Relaxed crystal structures

Sr2Pb (Pnma), relaxed in HSE06:
{"group": "Pnma", "cell": {"a": 8.524, "b": 5.439, "c": 10.188}, "sites": [["Sr", "4c", 0.0203, 0.25, 0.1799], ["Sr", "4c", 0.1551, 0.25, 0.5737], ["Pb", "4c", 0.2515, 0.25, 0.8938]]}

Ra2Pb (Pnma), relaxed in HSE06:
{"group": "Pnma", "cell": {"a": 9.269, "b": 5.852, "c": 11.111}, "sites": [["Ra", "4c", 0.0221, 0.25, 0.1732], ["Ra", "4c", 0.1479, 0.25, 0.5767], ["Pb", "4c", 0.249, 0.25, 0.8933]]}

Ra2Pb (Fm-3m), relaxed in HSE06:
{"group": "Fm-3m", "cell": {"a": 8.742}, "sites": [["Ra", "8c", 0.25, 0.25, 0.25], ["Pb", "4a", 0, 0, 0]]}

Ba2Pb (Fm-3m), relaxed in HSE06:
{"group": "Fm-3m", "cell": {"a": 8.503}, "sites": [["Ba", "8c", 0.25, 0.25, 0.25], ["Pb", "4a", 0, 0, 0]]}

Mg2Pb (P42/mnm), relaxed in HSE06:
{"group": "P4_2/mnm", "cell": {"a": 6.284, "c": 4.706}, "sites": [["Mg", "4f", 0.3152, 0.3152, 0], ["Pb", "2a", 0, 0, 0]]}

Sr2Pb (P63/mmc), relaxed in HSE06:
{"group": "P6_3/mmc", "cell": {"a": 5.762, "c": 7.818}, "sites": [["Sr", "2a", 0, 0, 0], ["Sr", "2d", "1/3", "2/3", 0.75], ["Pb", "2c", "1/3", "2/3", 0.25]]}

Ba2Pb (P63/mmc), relaxed in HSE06:
{"group": "P6_3/mmc", "cell": {"a": 6.042, "c": 8.229}, "sites": [["Ba", "2a", 0, 0, 0], ["Ba", "2d", "1/3", "2/3", 0.75], ["Pb", "2c", "1/3", "2/3", 0.25]]}

Ca2Pb (Pnma), relaxed in HSE06:
{"group": "Pnma", "cell": {"a": 8.061, "b": 5.101, "c": 9.648}, "sites": [["Ca", "4c", 0.0224, 0.25, 0.1824], ["Ca", "4c", 0.1555, 0.25, 0.5697], ["Pb", "4c", 0.2506, 0.25, 0.8895]]}

Ba2Sn (P63/mmc), relaxed in HSE06:
{"group": "P6_3/mmc", "cell": {"a": 5.989, "c": 8.147}, "sites": [["Ba", "2a", 0, 0, 0], ["Ba", "2d", "1/3", "2/3", 0.75], ["Sn", "2c", "1/3", "2/3", 0.25]]}

Ba2Pb (C2/m), relaxed in HSE06:
{"group": "C2/m", "cell": {"a": 19.7, "b": 5.986, "c": 10.535, "beta": 122.24}, "sites": [["Ba", "2a", 0, 0, 0], ["Ba", "2d", 0, 0.5, 0.5], ["Ba", "4i", 0.249, 0, 0.2819], ["Ba", "4i", 0.8579, 0, 0.1881], ["Ba", "4i", 0.3922, 0, 0.7255], ["Pb", "4i", 0.8761, 0, 0.5405], ["Pb", "4i", 0.3761, 0, 0.0376]]}

Ba2Sn (C2/m), relaxed in HSE06:
{"group": "C2/m", "cell": {"a": 19.467, "b": 5.946, "c": 10.43, "beta": 122.34}, "sites": [["Ba", "2a", 0, 0, 0], ["Ba", "2d", 0, 0.5, 0.5], ["Ba", "4i", 0.2491, 0, 0.2787], ["Ba", "4i", 0.8597, 0, 0.1906], ["Ba", "4i", 0.3902, 0, 0.7237], ["Sn", "4i", 0.8756, 0, 0.5409], ["Sn", "4i", 0.3763, 0, 0.0386]]}
